Relaxed structures: I4/mcm Ni2B(110) on Fm-3m PbS(111)

2 cells of Ni2B(110) on 2 of PbS(111), with [1-1-1] along [10-1]; the film is strained by +4.6% and +0.2% in the plane and −1.3% along its normal. The learned potential PET-MAD placed the film on the substrate, for up to three pairs of terminations. DFT then relaxed up to 6 Å on each side of the interface, with the rest of the substrate held and the rest of the film rigid, and the same atoms of each slab alone.

The interface (16 B, 32 Ni, 14 Pb and 14 S atoms), relaxed in r2SCAN+rVV10:
76
Lattice="4.2033 0 0 0 7.2804 0 0 0 50.4" pbc="T T F"
Pb 2.106 6.238 6.87
S 0.001 5.035 8.181
S 2.097 1.086 8.389
Pb 4.2 0.047 10.022
Pb 2.106 3.638 10.027
S 0.001 2.513 11.695
S 2.101 5.988 11.79
Pb 2.102 1.213 13.474
Pb 0 4.854 13.474
S 0 0 15.19
S 2.102 3.64 15.19
Pb 0 2.427 16.906
Pb 2.102 6.067 16.906
S 2.102 1.213 18.622
S 0 4.854 18.622
Pb 0 0 20.338
Pb 2.102 3.64 20.338
S 0 2.427 22.054
S 2.102 6.067 22.054
Pb 2.102 1.213 23.77
Pb 0 4.854 23.77
S 2.085 3.604 25.342
S 0.016 0.012 25.666
Pb 4.157 2.47 27.23
Pb 2.114 6.203 27.277
S 2.067 1.23 28.718
Pb 1.815 3.869 29.627
S 4.135 6.51 30.02
Ni 1.851 1.236 31.055
Ni 3.957 2.401 31.244
Ni 3.906 4.763 31.208
Ni 1.886 6.126 31.18
Ni 3.973 7.277 32.08
Ni 1.853 3.585 32.244
B 1.857 0.043 32.805
B 0.851 1.757 32.791
B 3.957 3.59 32.859
B 2.861 5.406 32.851
Ni 2.906 1.747 33.377
Ni 0.791 5.45 33.37
Ni 0.785 0.561 34.496
Ni 0.796 2.988 34.519
Ni 2.89 4.208 34.528
Ni 2.905 6.64 34.492
Ni 2.886 1.78 35.697
Ni 0.787 5.421 35.698
B 0.787 1.779 36.224
B 3.941 3.598 36.224
B 2.889 5.42 36.224
B 1.839 7.238 36.224
Ni 1.838 3.6 36.775
Ni 3.939 7.24 36.775
Ni 1.838 1.169 37.941
Ni 3.942 2.387 37.942
Ni 3.94 4.809 37.941
Ni 1.84 6.027 37.942
Ni 1.838 3.6 39.108
Ni 3.94 7.24 39.108
B 0.789 1.777 39.65
B 3.938 3.602 39.65
B 2.89 5.418 39.65
B 1.836 7.242 39.65
Ni 2.892 1.782 40.222
Ni 0.79 5.422 40.222
Ni 0.794 0.57 41.35
Ni 0.781 2.99 41.348
Ni 2.896 4.21 41.35
Ni 2.883 6.631 41.348
Ni 2.887 1.778 42.6
Ni 0.785 5.419 42.6
B 0.788 1.782 43.061
B 3.94 3.598 43.063
B 2.89 5.422 43.061
B 1.839 7.239 43.063
Ni 1.839 3.599 43.521
Ni 3.94 7.24 43.521

The slab of Fm-3m PbS(111) alone (14 Pb and 14 S atoms), relaxed in r2SCAN+rVV10:
28
Lattice="4.2033 0 0 0 7.2804 0 0 0 38.4" pbc="T T F"
Pb 2.106 6.238 7.446
S 0.001 5.035 8.757
S 2.097 1.086 8.964
Pb 4.2 0.047 10.598
Pb 2.106 3.638 10.603
S 0.001 2.513 12.271
S 2.101 5.988 12.366
Pb 2.102 1.213 14.05
Pb 0 4.854 14.05
S 0 0 15.766
S 2.102 3.64 15.766
Pb 0 2.427 17.482
Pb 2.102 6.067 17.482
S 2.102 1.213 19.198
S 0 4.854 19.198
Pb 0 0 20.914
Pb 2.102 3.64 20.914
S 0 2.427 22.63
S 2.102 6.067 22.63
Pb 2.102 1.213 24.346
Pb 0 4.854 24.346
S 2.101 3.714 26.024
S 0 7.208 26.114
Pb 4.202 2.364 27.798
Pb 2.103 6.059 27.759
S 2.101 1.306 29.418
S 4.202 4.705 29.61
Pb 2.101 3.47 30.896

The strained slab of I4/mcm Ni2B(110) alone (16 B and 32 Ni atoms), relaxed in r2SCAN+rVV10:
48
Lattice="4.2033 0 0 0 7.2804 0 0 0 25.6" pbc="T T F"
Ni 1.818 1.164 6.665
Ni 3.949 2.402 6.665
Ni 3.919 4.804 6.665
Ni 1.847 6.042 6.665
Ni 1.833 3.603 7.568
Ni 3.934 7.243 7.568
B 0.781 1.783 8.236
B 3.934 3.603 8.246
B 2.883 5.423 8.236
B 1.833 7.243 8.246
Ni 2.884 1.783 8.807
Ni 0.782 5.423 8.807
Ni 0.774 0.568 9.933
Ni 0.79 2.998 9.933
Ni 2.876 4.208 9.933
Ni 2.892 6.638 9.933
Ni 2.884 1.784 11.121
Ni 0.782 5.424 11.121
B 0.782 1.783 11.645
B 3.935 3.601 11.645
B 2.883 5.423 11.645
B 1.833 7.242 11.645
Ni 1.832 3.604 12.196
Ni 3.934 7.244 12.196
Ni 1.833 1.173 13.362
Ni 3.936 2.391 13.364
Ni 3.934 4.813 13.362
Ni 1.835 6.031 13.364
Ni 1.833 3.604 14.529
Ni 3.934 7.244 14.529
B 0.783 1.781 15.072
B 3.932 3.605 15.072
B 2.885 5.421 15.072
B 1.831 7.246 15.072
Ni 2.886 1.786 15.643
Ni 0.785 5.426 15.643
Ni 0.789 0.574 16.771
Ni 0.776 2.994 16.77
Ni 2.89 4.214 16.771
Ni 2.878 6.634 16.77
Ni 2.881 1.782 18.021
Ni 0.78 5.422 18.021
B 0.783 1.785 18.483
B 3.935 3.602 18.484
B 2.885 5.426 18.483
B 1.833 7.242 18.484
Ni 1.833 3.603 18.942
Ni 3.935 7.243 18.942

The interface (16 B, 32 Ni, 14 Pb and 14 S atoms), relaxed in r2SCAN+rVV10:
76
Lattice="4.2033 0 0 0 7.2804 0 0 0 50.4" pbc="T T F"
Pb 2.106 6.238 6.819
S 0.001 5.035 8.13
S 2.097 1.086 8.338
Pb 4.2 0.047 9.97
Pb 2.106 3.638 9.976
S 0.001 2.513 11.644
S 2.101 5.988 11.739
Pb 2.102 1.213 13.423
Pb 0 4.854 13.423
S 0 0 15.139
S 2.102 3.64 15.139
Pb 0 2.427 16.855
Pb 2.102 6.067 16.855
S 2.102 1.213 18.571
S 0 4.854 18.571
Pb 0 0 20.287
Pb 2.102 3.64 20.287
S 0 2.427 22.003
S 2.102 6.067 22.003
Pb 2.102 1.213 23.719
Pb 0 4.854 23.719
S 2.115 3.584 25.387
S 4.192 0.094 25.46
Pb 2.069 6.114 27.133
Pb 4.186 2.251 27.185
S 2.135 1.017 28.86
S 4.167 5.548 29.013
Pb 2.08 3.752 29.572
Ni 2.201 1.328 31.111
Ni 0.077 5.115 31.195
B 0.174 1.394 31.78
B 3.502 3.019 31.82
B 1.133 6.926 31.811
B 2.133 5.323 31.855
Ni 1.28 3.268 32.216
Ni 3.292 6.927 32.326
Ni 3.236 4.421 33.365
Ni 1.174 0.816 33.491
Ni 3.247 1.98 33.488
Ni 1.11 5.66 33.523
Ni 1.141 3.221 34.601
Ni 3.231 6.85 34.658
B 0.1 1.401 35.185
B 3.236 3.24 35.158
B 2.207 5.006 35.164
B 1.131 6.875 35.2
Ni 2.193 1.413 35.735
Ni 0.076 5.019 35.73
Ni 0.083 0.184 36.894
Ni 0.081 2.607 36.892
Ni 2.185 3.825 36.894
Ni 2.183 6.247 36.892
Ni 2.183 1.397 38.06
Ni 0.081 5.037 38.06
B 0.081 1.397 38.612
B 3.234 3.215 38.612
B 2.183 5.037 38.612
B 1.133 6.855 38.612
Ni 1.132 3.217 39.163
Ni 3.233 6.857 39.163
Ni 1.132 0.789 40.33
Ni 3.233 2.002 40.328
Ni 3.233 4.429 40.33
Ni 1.132 5.642 40.328
Ni 1.129 3.216 41.457
Ni 3.231 6.856 41.457
B 0.078 1.397 42.038
B 3.229 3.216 42.037
B 2.18 5.037 42.038
B 1.128 6.857 42.037
Ni 2.184 1.399 42.701
Ni 0.083 5.039 42.701
Ni 0.083 0.187 43.607
Ni 0.077 2.61 43.605
Ni 2.184 3.827 43.607
Ni 2.178 6.25 43.605

The strained slab of I4/mcm Ni2B(110) alone (16 B and 32 Ni atoms), relaxed in r2SCAN+rVV10:
48
Lattice="4.2033 0 0 0 7.2804 0 0 0 25.6" pbc="T T F"
Ni 2.175 1.387 6.669
Ni 3.982 4.864 6.674
B 1.949 5.387 6.992
B 0.127 1.274 7.113
B 3.695 2.954 7.125
B 1.044 6.96 7.12
Ni 1.564 3.494 7.391
Ni 3.223 6.855 7.629
Ni 3.242 1.983 8.832
Ni 1.101 5.657 8.815
Ni 1.142 0.791 8.882
Ni 3.221 4.419 8.888
Ni 1.126 3.212 9.874
Ni 3.223 6.853 9.982
B 0.072 1.419 10.527
B 3.234 3.209 10.518
B 2.184 5.024 10.521
B 1.128 6.858 10.542
Ni 2.173 1.416 11.083
Ni 0.113 5.033 11.073
Ni 0.079 0.188 12.236
Ni 0.077 2.61 12.234
Ni 2.181 3.828 12.236
Ni 2.179 6.25 12.234
Ni 2.179 1.401 13.401
Ni 0.077 5.041 13.401
B 0.077 1.4 13.954
B 3.23 3.218 13.953
B 2.178 5.04 13.954
B 1.129 6.859 13.953
Ni 1.127 3.221 14.505
Ni 3.229 6.861 14.505
Ni 1.128 0.792 15.672
Ni 3.229 2.006 15.67
Ni 3.229 4.433 15.672
Ni 1.128 5.646 15.67
Ni 1.125 3.219 16.799
Ni 3.227 6.859 16.799
B 0.074 1.4 17.379
B 3.225 3.22 17.379
B 2.175 5.04 17.379
B 1.123 6.86 17.379
Ni 2.18 1.403 18.043
Ni 0.079 5.043 18.043
Ni 0.079 0.19 18.948
Ni 0.073 2.614 18.947
Ni 2.18 3.831 18.948
Ni 2.174 6.254 18.947
